Relaxed crystal structures

Ba3SnS5 (I4/mcm), relaxed in HSEsol:
{"group": "I4/mcm", "cell": {"a": 8.339, "c": 14.31}, "sites": [["Ba", "4a", 0, 0, 0.25], ["Ba", "8h", 0.1616, 0.6616, 0], ["Sn", "4b", 0, 0.5, 0.25], ["S", "4c", 0, 0, 0], ["S", "16l", 0.1545, 0.6545, 0.3532]]}

BaSnO3 (Pm-3m), relaxed in HSEsol:
{"group": "Pm-3m", "cell": {"a": 4.087}, "sites": [["Ba", "1b", 0.5, 0.5, 0.5], ["Sn", "1a", 0, 0, 0], ["O", "3d", 0.5, 0, 0]]}

Ba2ZrSnO6 (Fm-3m), relaxed in HSEsol:
{"group": "Fm-3m", "cell": {"a": 8.244}, "sites": [["Ba", "8c", 0.25, 0.25, 0.25], ["Sn", "4a", 0, 0, 0], ["Zr", "4b", 0.5, 0.5, 0.5], ["O", "24e", 0.2486, 0, 0]]}

Ba2HfSnO6 (Fm-3m), relaxed in HSEsol:
{"group": "Fm-3m", "cell": {"a": 8.226}, "sites": [["Ba", "8c", 0.25, 0.25, 0.25], ["Sn", "4a", 0, 0, 0], ["Hf", "4b", 0.5, 0.5, 0.5], ["O", "24e", 0.2491, 0, 0]]}

Ba2ThSnO6 (R-3), relaxed in HSEsol:
{"group": "R-3", "cell": {"a": 6.083, "c": 14.717}, "sites": [["Ba", "6c", 0, 0, 0.248], ["Sn", "3a", 0, 0, 0], ["Th", "3b", 0, 0, 0.5], ["O", "18f", 0.2094, 0.3149, 0.0803]]}

Ba2TiSnO6 (Fm-3m), relaxed in HSEsol:
{"group": "Fm-3m", "cell": {"a": 8.03}, "sites": [["Ba", "8c", 0.25, 0.25, 0.25], ["Sn", "4a", 0, 0, 0], ["Ti", "4b", 0.5, 0.5, 0.5], ["O", "24e", 0.2561, 0, 0]]}

Ba3SnO5 (I4/mcm), relaxed in HSEsol:
{"group": "I4/mcm", "cell": {"a": 7.218, "c": 12.27}, "sites": [["Ba", "4a", 0, 0, 0.25], ["Ba", "8h", 0.1811, 0.6811, 0], ["Sn", "4b", 0, 0.5, 0.25], ["O", "4c", 0, 0, 0], ["O", "16l", 0.1481, 0.6481, 0.3481]]}

Ba3Sn2O7 (I4/mmm), relaxed in HSEsol:
{"group": "I4/mmm", "cell": {"a": 4.103, "c": 21.306}, "sites": [["Ba", "2b", 0, 0, 0.5], ["Ba", "4e", 0, 0, 0.3148], ["Sn", "4e", 0, 0, 0.0963], ["O", "2a", 0, 0, 0], ["O", "8g", 0, 0.5, 0.0952], ["O", "4e", 0, 0, 0.192]]}

Ba2ZrSnO6 (P4/mmm), relaxed in HSEsol:
{"group": "P4/mmm", "cell": {"a": 4.135, "c": 8.206}, "sites": [["Ba", "2h", 0.5, 0.5, 0.2461], ["Sn", "1a", 0, 0, 0], ["Zr", "1b", 0, 0, 0.5], ["O", "2f", 0, 0.5, 0], ["O", "2e", 0, 0.5, 0.5], ["O", "2g", 0, 0, 0.2467]]}

Ba2ZrSnO6 (P4/mmm), relaxed in HSEsol:
{"group": "P4/mmm", "cell": {"a": 5.817, "c": 4.142}, "sites": [["Ba", "2e", 0, 0.5, 0.5], ["Sn", "1a", 0, 0, 0], ["Zr", "1c", 0.5, 0.5, 0], ["O", "4j", 0.2482, 0.2482, 0], ["O", "1b", 0, 0, 0.5], ["O", "1d", 0.5, 0.5, 0.5]]}

Ba2ZrSnO6 (P-3m1), relaxed in HSEsol:
{"group": "P-3m1", "cell": {"a": 5.896, "c": 14.509}, "sites": [["Ba", "2c", 0, 0, 0.2516], ["Ba", "2d", "1/3", "2/3", 0.1081], ["Ba", "2d", "1/3", "2/3", 0.3964], ["Sn", "1a", 0, 0, 0], ["Zr", "1b", 0, 0, 0.5], ["Zr", "2d", "1/3", "2/3", 0.8498], ["Sn", "2d", "1/3", "2/3", 0.6536], ["O", "6i", 0.5123, 0.4877, 0.2504], ["O", "6i", 0.8378, 0.1622, 0.0816], ["O", "6i", 0.8352, 0.1648, 0.4173]]}
